Relaxed structures from a DFT study of SiHF2 adsorbed on Si-terminated NiSi2(111)

They can include metastable forms and reference structures, such as a clean host or a free molecule. Learned potentials proposed many of the starting structures, and made any amorphous part.

A slab (F2HNi36Si73), relaxed in rev-vdW-DF2 with the first 54 atoms held:
112
Lattice="11.5344 0 0 -5.7672 9.9891 0 0 0 27.5" pbc="T T F"
Si 0 2.22 6
Si 3.845 2.22 6
Si 7.69 2.22 6
Si -1.922 5.55 6
Si 1.922 5.55 6
Si 5.767 5.55 6
Si -3.845 8.879 6
Si 0 8.879 6
Si 3.845 8.879 6
Ni 1.922 1.11 6.785
Ni 5.767 1.11 6.785
Ni 9.612 1.11 6.785
Ni 0 4.44 6.785
Ni 3.845 4.44 6.785
Ni 7.69 4.44 6.785
Ni -1.922 7.769 6.785
Ni 1.922 7.769 6.785
Ni 5.767 7.769 6.785
Si 0 0 7.57
Si 3.845 0 7.57
Si 7.69 0 7.57
Si -1.922 3.33 7.57
Si 1.922 3.33 7.57
Si 5.767 3.33 7.57
Si -3.845 6.659 7.57
Si 0 6.659 7.57
Si 3.845 6.659 7.57
Si 1.922 1.11 9.139
Si 5.767 1.11 9.139
Si 9.612 1.11 9.139
Si 0 4.44 9.139
Si 3.845 4.44 9.139
Si 7.69 4.44 9.139
Si -1.922 7.769 9.139
Si 1.922 7.769 9.139
Si 5.767 7.769 9.139
Ni 0 0 9.924
Ni 3.845 0 9.924
Ni 7.69 0 9.924
Ni -1.922 3.33 9.924
Ni 1.922 3.33 9.924
Ni 5.767 3.33 9.924
Ni -3.845 6.659 9.924
Ni 0 6.659 9.924
Ni 3.845 6.659 9.924
Si 0 2.22 10.709
Si 3.845 2.22 10.709
Si 7.69 2.22 10.709
Si -1.922 5.55 10.709
Si 1.922 5.55 10.709
Si 5.767 5.55 10.709
Si -3.845 8.879 10.709
Si 0 8.879 10.709
Si 3.845 8.879 10.709
Si -1.887 3.31 12.274
Si 1.955 3.309 12.274
Si 5.801 3.311 12.263
Si -3.811 6.641 12.274
Si 0.034 6.639 12.276
Si 3.878 6.642 12.274
Si -5.733 9.969 12.277
Si -1.89 9.969 12.274
Si 1.957 9.968 12.274
Ni 0.037 2.197 13.07
Ni 3.887 2.204 13.056
Ni 7.72 2.203 13.056
Ni -1.891 5.526 13.061
Ni 1.963 5.526 13.06
Ni 5.803 5.521 13.056
Ni -3.809 8.859 13.069
Ni 0.036 8.863 13.061
Ni 3.882 8.859 13.069
Si 1.969 1.091 13.835
Si 9.643 1.091 13.834
Si 5.806 7.739 13.835
Si 5.806 1.089 13.855
Si 0.039 4.423 13.853
Si 3.884 4.417 13.856
Si 7.726 4.417 13.855
Si -1.879 7.744 13.852
Si 1.956 7.744 13.853
Si 3.903 2.189 15.434
Si 7.742 2.189 15.434
Si -1.87 5.513 15.446
Si 1.982 5.514 15.446
Si 5.823 5.514 15.434
Si 0.057 8.851 15.445
Si 0.057 2.194 15.463
Si -3.779 8.841 15.46
Si 3.892 8.841 15.462
Ni 1.994 1.084 16.123
Ni 9.653 1.085 16.122
Ni 5.824 7.719 16.122
Ni 5.823 1.08 16.164
Ni 0.057 4.414 16.163
Ni 3.903 4.406 16.165
Ni 7.744 4.406 16.165
Ni -1.858 7.731 16.161
Ni 1.971 7.731 16.163
Si -1.87 3.287 16.897
Si 1.98 3.286 16.896
Si 5.823 3.298 16.87
Si -3.799 6.632 16.896
Si 0.056 6.626 16.88
Si 3.909 6.632 16.898
Si -5.711 9.952 16.854
Si -1.874 9.962 16.895
Si 1.984 9.963 16.896
Si 0.042 0.062 19.189
H 0.042 1.446 19.743
F -4.441 9.283 19.777
F 4.519 9.286 19.766

A slab (F2HNi36Si73), relaxed in rev-vdW-DF2 with the first 54 atoms held:
112
Lattice="11.5344 0 0 -5.7672 9.9891 0 0 0 27.5" pbc="T T F"
Si 0 2.22 6
Si 3.845 2.22 6
Si 7.69 2.22 6
Si -1.922 5.55 6
Si 1.922 5.55 6
Si 5.767 5.55 6
Si -3.845 8.879 6
Si 0 8.879 6
Si 3.845 8.879 6
Ni 1.922 1.11 6.785
Ni 5.767 1.11 6.785
Ni 9.612 1.11 6.785
Ni 0 4.44 6.785
Ni 3.845 4.44 6.785
Ni 7.69 4.44 6.785
Ni -1.922 7.769 6.785
Ni 1.922 7.769 6.785
Ni 5.767 7.769 6.785
Si 0 0 7.57
Si 3.845 0 7.57
Si 7.69 0 7.57
Si -1.922 3.33 7.57
Si 1.922 3.33 7.57
Si 5.767 3.33 7.57
Si -3.845 6.659 7.57
Si 0 6.659 7.57
Si 3.845 6.659 7.57
Si 1.922 1.11 9.139
Si 5.767 1.11 9.139
Si 9.612 1.11 9.139
Si 0 4.44 9.139
Si 3.845 4.44 9.139
Si 7.69 4.44 9.139
Si -1.922 7.769 9.139
Si 1.922 7.769 9.139
Si 5.767 7.769 9.139
Ni 0 0 9.924
Ni 3.845 0 9.924
Ni 7.69 0 9.924
Ni -1.922 3.33 9.924
Ni 1.922 3.33 9.924
Ni 5.767 3.33 9.924
Ni -3.845 6.659 9.924
Ni 0 6.659 9.924
Ni 3.845 6.659 9.924
Si 0 2.22 10.709
Si 3.845 2.22 10.709
Si 7.69 2.22 10.709
Si -1.922 5.55 10.709
Si 1.922 5.55 10.709
Si 5.767 5.55 10.709
Si -3.845 8.879 10.709
Si 0 8.879 10.709
Si 3.845 8.879 10.709
Si -1.889 3.312 12.274
Si 1.955 3.312 12.274
Si 5.8 3.311 12.276
Si -3.81 6.639 12.274
Si 0.034 6.64 12.277
Si 3.877 6.64 12.274
Si -5.734 9.97 12.263
Si -1.887 9.969 12.274
Si 1.955 9.969 12.274
Ni 0.036 2.191 13.056
Ni 3.876 2.197 13.061
Ni 7.729 2.197 13.06
Ni -1.885 5.529 13.069
Ni 1.958 5.529 13.07
Ni 5.803 5.534 13.061
Ni -3.815 8.862 13.056
Ni 0.036 8.857 13.069
Ni 3.888 8.863 13.056
Si 0.039 4.409 13.835
Si -1.891 7.751 13.834
Si 1.968 7.751 13.835
Si 1.959 1.087 13.855
Si 5.806 1.093 13.853
Si 9.651 1.088 13.855
Si 3.888 4.415 13.852
Si 7.723 4.415 13.853
Si 5.806 7.749 13.855
Si 0.056 2.185 15.434
Si 3.897 2.185 15.446
Si 7.749 2.186 15.445
Si 5.823 5.522 15.446
Si -3.792 8.849 15.434
Si 3.903 8.848 15.434
Si -1.875 5.511 15.462
Si 1.985 5.513 15.461
Si 0.056 8.858 15.462
Ni 0.056 4.391 16.123
Ni -1.882 7.746 16.121
Ni 1.993 7.745 16.123
Ni 1.977 1.076 16.165
Ni 5.824 1.087 16.163
Ni 9.67 1.076 16.163
Ni 3.907 4.403 16.16
Ni 7.738 4.402 16.163
Ni 5.824 7.739 16.165
Si -1.859 3.302 16.897
Si 1.967 3.301 16.895
Si 5.821 3.299 16.88
Si -3.781 6.634 16.898
Si 0.053 6.629 16.854
Si 3.892 6.635 16.895
Si -1.868 9.947 16.898
Si 1.978 9.948 16.897
Si -5.712 9.957 16.869
Si 0.126 6.588 19.19
H 1.324 5.897 19.746
F -1.183 5.859 19.77
F 0.105 8.087 19.769

A slab (F2HNi36Si73), relaxed in rev-vdW-DF2 with the first 54 atoms held:
112
Lattice="11.5344 0 0 -5.7672 9.9891 0 0 0 27.5" pbc="T T F"
Si 0 2.22 6
Si 3.845 2.22 6
Si 7.69 2.22 6
Si -1.922 5.55 6
Si 1.922 5.55 6
Si 5.767 5.55 6
Si -3.845 8.879 6
Si 0 8.879 6
Si 3.845 8.879 6
Ni 1.922 1.11 6.785
Ni 5.767 1.11 6.785
Ni 9.612 1.11 6.785
Ni 0 4.44 6.785
Ni 3.845 4.44 6.785
Ni 7.69 4.44 6.785
Ni -1.922 7.769 6.785
Ni 1.922 7.769 6.785
Ni 5.767 7.769 6.785
Si 0 0 7.57
Si 3.845 0 7.57
Si 7.69 0 7.57
Si -1.922 3.33 7.57
Si 1.922 3.33 7.57
Si 5.767 3.33 7.57
Si -3.845 6.659 7.57
Si 0 6.659 7.57
Si 3.845 6.659 7.57
Si 1.922 1.11 9.139
Si 5.767 1.11 9.139
Si 9.612 1.11 9.139
Si 0 4.44 9.139
Si 3.845 4.44 9.139
Si 7.69 4.44 9.139
Si -1.922 7.769 9.139
Si 1.922 7.769 9.139
Si 5.767 7.769 9.139
Ni 0 0 9.924
Ni 3.845 0 9.924
Ni 7.69 0 9.924
Ni -1.922 3.33 9.924
Ni 1.922 3.33 9.924
Ni 5.767 3.33 9.924
Ni -3.845 6.659 9.924
Ni 0 6.659 9.924
Ni 3.845 6.659 9.924
Si 0 2.22 10.709
Si 3.845 2.22 10.709
Si 7.69 2.22 10.709
Si -1.922 5.55 10.709
Si 1.922 5.55 10.709
Si 5.767 5.55 10.709
Si -3.845 8.879 10.709
Si 0 8.879 10.709
Si 3.845 8.879 10.709
Si -1.889 3.31 12.277
Si 1.955 3.31 12.274
Si 5.801 3.309 12.274
Si -3.81 6.64 12.274
Si 0.032 6.639 12.274
Si 3.878 6.641 12.263
Si -5.734 9.971 12.274
Si -1.889 9.969 12.276
Si 1.956 9.972 12.274
Ni 0.035 2.2 13.069
Ni 3.88 2.204 13.061
Ni 7.727 2.2 13.069
Ni -1.886 5.527 13.07
Ni 1.965 5.534 13.056
Ni 5.797 5.533 13.056
Ni -3.814 8.856 13.061
Ni 0.04 8.856 13.06
Ni 3.88 8.851 13.056
Si 9.65 1.08 13.835
Si 0.046 4.421 13.835
Si 7.72 4.422 13.833
Si 1.966 1.085 13.852
Si 5.801 1.085 13.853
Si 3.883 4.419 13.855
Si 1.961 7.747 13.856
Si 5.804 7.747 13.855
Si -1.884 7.753 13.853
Si 3.901 2.192 15.445
Si 1.98 5.519 15.434
Si 5.819 5.52 15.434
Si -3.793 8.844 15.446
Si 0.059 8.845 15.446
Si 3.9 8.845 15.434
Si 0.065 2.182 15.46
Si 7.736 2.182 15.462
Si -1.866 5.524 15.463
Ni 9.668 1.061 16.123
Ni 0.071 4.415 16.123
Ni 7.73 4.416 16.121
Ni 1.986 1.073 16.161
Ni 5.815 1.073 16.163
Ni 3.9 4.41 16.164
Ni -1.866 7.744 16.163
Ni 1.98 7.736 16.165
Ni 5.82 7.736 16.165
Si -1.867 3.293 16.855
Si 1.97 3.303 16.895
Si 5.828 3.304 16.897
Si -3.793 6.617 16.897
Si 0.057 6.617 16.896
Si 3.899 6.628 16.87
Si -5.722 9.962 16.896
Si -1.868 9.956 16.88
Si 1.986 9.963 16.898
Si -1.884 3.41 19.19
H -1.886 4.8 19.728
F -0.601 2.648 19.787
F 8.359 2.65 19.77

A slab (F2HNi36Si73), relaxed in rev-vdW-DF2 with the first 54 atoms held:
112
Lattice="11.5344 0 0 -5.7672 9.9891 0 0 0 27.5" pbc="T T F"
Si 0 2.22 6
Si 3.845 2.22 6
Si 7.69 2.22 6
Si -1.922 5.55 6
Si 1.922 5.55 6
Si 5.767 5.55 6
Si -3.845 8.879 6
Si 0 8.879 6
Si 3.845 8.879 6
Ni 1.922 1.11 6.785
Ni 5.767 1.11 6.785
Ni 9.612 1.11 6.785
Ni 0 4.44 6.785
Ni 3.845 4.44 6.785
Ni 7.69 4.44 6.785
Ni -1.922 7.769 6.785
Ni 1.922 7.769 6.785
Ni 5.767 7.769 6.785
Si 0 0 7.57
Si 3.845 0 7.57
Si 7.69 0 7.57
Si -1.922 3.33 7.57
Si 1.922 3.33 7.57
Si 5.767 3.33 7.57
Si -3.845 6.659 7.57
Si 0 6.659 7.57
Si 3.845 6.659 7.57
Si 1.922 1.11 9.139
Si 5.767 1.11 9.139
Si 9.612 1.11 9.139
Si 0 4.44 9.139
Si 3.845 4.44 9.139
Si 7.69 4.44 9.139
Si -1.922 7.769 9.139
Si 1.922 7.769 9.139
Si 5.767 7.769 9.139
Ni 0 0 9.924
Ni 3.845 0 9.924
Ni 7.69 0 9.924
Ni -1.922 3.33 9.924
Ni 1.922 3.33 9.924
Ni 5.767 3.33 9.924
Ni -3.845 6.659 9.924
Ni 0 6.659 9.924
Ni 3.845 6.659 9.924
Si 0 2.22 10.709
Si 3.845 2.22 10.709
Si 7.69 2.22 10.709
Si -1.922 5.55 10.709
Si 1.922 5.55 10.709
Si 5.767 5.55 10.709
Si -3.845 8.879 10.709
Si 0 8.879 10.709
Si 3.845 8.879 10.709
Si -1.888 3.312 12.27
Si 1.951 3.313 12.27
Si 5.8 3.315 12.267
Si -3.804 6.635 12.276
Si 0.034 6.636 12.271
Si 3.872 6.638 12.277
Si -5.735 9.977 12.276
Si -1.893 9.968 12.267
Si 1.957 9.968 12.267
Ni 0.035 2.213 13.083
Ni 3.881 2.198 13.053
Ni 7.72 2.197 13.051
Ni -1.874 5.521 13.084
Ni 1.948 5.523 13.085
Ni 5.804 5.532 13.063
Ni -3.813 8.857 13.058
Ni 0.033 8.86 13.053
Ni 3.881 8.859 13.061
Si 1.961 1.086 13.84
Si 5.805 1.087 13.842
Si 9.646 1.089 13.842
Si 3.886 4.415 13.844
Si 7.727 4.415 13.846
Si -1.886 7.749 13.842
Si 1.96 7.751 13.843
Si 0.039 4.417 13.931
Si 5.804 7.748 13.856
Si 3.917 2.18 15.417
Si 7.73 2.182 15.417
Si 5.821 5.521 15.445
Si -3.793 8.846 15.439
Si 3.902 8.846 15.442
Si 0.055 8.865 15.418
Si 0.054 2.201 15.464
Si -1.854 5.512 15.466
Si 1.96 5.51 15.466
Ni 1.981 1.08 16.139
Ni 9.664 1.081 16.142
Ni 3.896 4.404 16.145
Ni 7.746 4.405 16.146
Ni -1.865 7.74 16.14
Ni 1.974 7.737 16.144
Ni 5.825 1.079 16.156
Ni 5.823 7.738 16.163
Ni 0.05 4.403 16.369
Si 2.032 3.26 16.892
Si 5.821 3.301 16.881
Si 9.608 3.264 16.893
Si -3.79 6.63 16.902
Si 3.902 6.63 16.902
Si 0.05 6.697 16.9
Si -5.711 9.958 16.901
Si -1.869 9.958 16.877
Si 1.979 9.957 16.879
Si 0.156 4.469 18.698
H 1.34 5.16 19.29
F 0.125 2.991 19.366
F -1.146 5.17 19.364
